Relaxed surfaces of GaS (R3m)

Miller indices refer to the conventional cell with roughly a = 3.6 Å, c = 24.2 Å. A slab's termination, or an adsorbate's site, needn't be the most stable one. Unless it was free, the lattice is the bulk crystal's, which may come from another functional.

A (0001) slab (4 Ga and 4 S atoms), relaxed in r2SCAN with the first 4 atoms held:
8
Lattice="3.5944 0 0 -1.7972 3.1129 0 0 0 26.5817" pbc="T T F"
Ga 1.797 1.038 10.481
S 0 0 11.547
S 0 2.075 15.034
Ga 0 0 16.101
S 0 0 6.97
Ga 1.797 1.038 8.037
Ga 0 0 18.545
S 0 2.075 19.612

A (11-20) slab (14 Ga and 14 S atoms), relaxed in r2SCAN:
28
Lattice="6.2257 0 0 2.0752 8.0644 0 0 0 24.7233" pbc="T T F"
S 2.08 2.311 6.882
S 4.178 5.749 6.893
Ga 6.494 1.205 7.347
Ga 2.348 6.828 7.35
Ga 3.056 1.24 8.665
Ga 5.139 6.842 8.669
S 5.118 2.352 8.761
S 7.191 5.71 8.775
Ga 6.17 1.237 10.579
S 2.029 2.265 10.551
S 4.108 5.812 10.552
Ga 2.021 6.836 10.581
Ga 3.047 1.223 12.362
S 5.127 2.305 12.362
S 7.202 5.769 12.362
Ga 5.124 6.855 12.362
Ga 6.17 1.237 14.144
Ga 2.021 6.836 14.142
S 2.029 2.265 14.173
S 4.108 5.812 14.171
S 7.191 5.71 15.949
S 5.118 2.352 15.962
Ga 3.056 1.24 16.058
Ga 5.139 6.842 16.055
Ga 6.494 1.205 17.377
Ga 2.348 6.828 17.374
S 2.08 2.311 17.841
S 4.178 5.749 17.83

A (0 1 -1 11) slab (14 Ga and 14 S atoms), relaxed in r2SCAN with the first 12 atoms held:
28
Lattice="3.5944 0 0 1.7972 13.9753 0 0 0 26.6597" pbc="T T F"
S 3.594 2.902 10.563
Ga 1.797 4.365 10.835
Ga 3.594 8.317 11.035
S 1.797 0.36 12.359
S 1.797 8.086 12.505
Ga 3.594 1.822 12.631
Ga 1.797 5.775 12.831
S 1.797 11.793 14.155
S 3.594 5.543 14.301
Ga 3.594 13.255 14.427
Ga 3.594 3.233 14.627
S 1.797 3.001 16.097
S 3.594 7.959 6.883
Ga 1.797 9.171 7.716
Ga 1.797 0.659 8.268
S 1.797 12.952 8.307
S 1.797 5.411 8.714
Ga 3.594 6.842 9.048
Ga 1.797 11.007 9.352
S 3.594 10.648 10.767
S 3.594 9.318 16.34
Ga 1.797 10.763 16.269
Ga 1.797 0.667 16.467
S 3.594 0.513 17.934
Ga 1.797 12.153 18.227
Ga 3.594 9.264 18.776
S 1.797 8.191 19.475
S 3.594 11.548 19.54

A (1 0 -1 10) slab (14 Ga and 14 S atoms), relaxed in r2SCAN with the first 12 atoms held:
28
Lattice="3.5944 0 0 0 13.1416 0 0 0 27.1053" pbc="T T F"
S 0 3.076 10.79
Ga 1.797 1.602 10.996
Ga 0 10.786 11.015
S 1.797 10.951 12.494
S 1.797 5.534 12.701
Ga 1.797 0.103 12.926
Ga 0 4.06 12.906
S 0 0.267 14.405
S 0 7.992 14.611
Ga 0 2.56 14.836
Ga 1.797 6.518 14.816
S 1.797 2.725 16.315
S 0 11.276 6.91
Ga 1.797 10.008 7.672
Ga 0 4.513 7.879
S 1.797 6.162 8.196
S 1.797 0.64 8.831
Ga 0 12.333 9.093
Ga 1.797 8.108 9.245
S 0 8.463 10.664
Ga 1.797 5.043 16.793
Ga 0 8.918 16.773
S 1.797 10.36 16.914
S 0 5.12 18.266
Ga 0 7.439 18.665
Ga 1.797 10.298 19.347
S 1.797 7.983 20.005
S 0 11.337 20.098
